Computed properties of Rb3K2CuAsP (R3m)

This crystal was modelled from Rb3K2CuP2 (R-3m; itself a constructed crystal) by replacing 50% of the P by As in an ordered pattern.

How was it computed?
Our DFT code relaxed the cell in HSE06, with our DFT code's soft PAW datasets, plane waves to 420 eV, Gaussian smearing of 0.02 eV. A copy was also relaxed with r2SCAN (our DFT code), r2SCAN+D4+SOC (our DFT code) and the machine-learned potential PET-OMat-S.

Computing times, on virtual CPUs of a shared Intel Xeon server
Method | k-points | One run
HSE06 (our DFT code) | 5×5×5 | 2.5 min on 4 CPUs
r2SCAN (our DFT code) | 5×5×5 | 2.1 min on 1 CPU
r2SCAN+D4+SOC (our DFT code) | 5×5×5 | 2.3 min on 2 CPUs
HISS (our DFT code) | 3×3×3 | 2.3 min on 1 CPU
PET-OMat-S | n/a | under 1 s on 1 CPU
One run is the wall time to compute the 8-atom cell from scratch, at fixed geometry with those k-points, plus any analysis of its bands, orbitals and charges, which differs between methods. Semilocal runs correct the energies, forces and stresses of HISS (our DFT code) for a coarse k-mesh, and a single run's time leaves them out.

The formation energy's elemental references include orthorhombic P.

Where are the atoms?
Trigonal, R3m (No. 160, hexagonal axes), with a = 5.815 Å, c = 26.546 Å
As 3a (0, 0, 0.5858)
P 3a (0, 0, 0.4126)
K 3a (0, 0, 0.7171), 3a (0, 0, 0.2860)
Cu 3a (0, 0, 0.4967)
Rb 3a (0, 0, 0.0009), 3a (0, 0, 0.8636), 3a (0, 0, 0.1373)

What is known of its stability?
At 0 K, PBEsol in our DFT code finds no imaginary vibration at the zone centre.

What does the calculation predict?
Property | HSE06 | r2SCAN | r2SCAN+D4+SOC | PET-OMat-S
Band gap (eV) | 1.43 | 1.25 | 1.25 | n/a
Formation energy (eV/atom) | −0.328 | −0.412 | −0.382 | −0.280
Volume per atom (Å³) | 32.39 | 31.76 | 31.40 | 32.99
Bulk modulus (GPa) | 19 | 20 | n/a | 17
Harmonic-mean electron mass (m_e) | n/a | 0.241 | 0.243 | n/a
Shear modulus (GPa) | 9 | 9 | n/a | 11
Debye temperature from elasticity (K) | 171 | 176 | n/a | 193

In HSE06 the gap is indirect. GAM typically makes a semiconductor's gap 0.7 eV too narrow. GAM in the program VASP disagrees on the band gap, giving 0.36 eV. PBEsol in our DFT code disagrees on the band gap, giving 0.82 eV.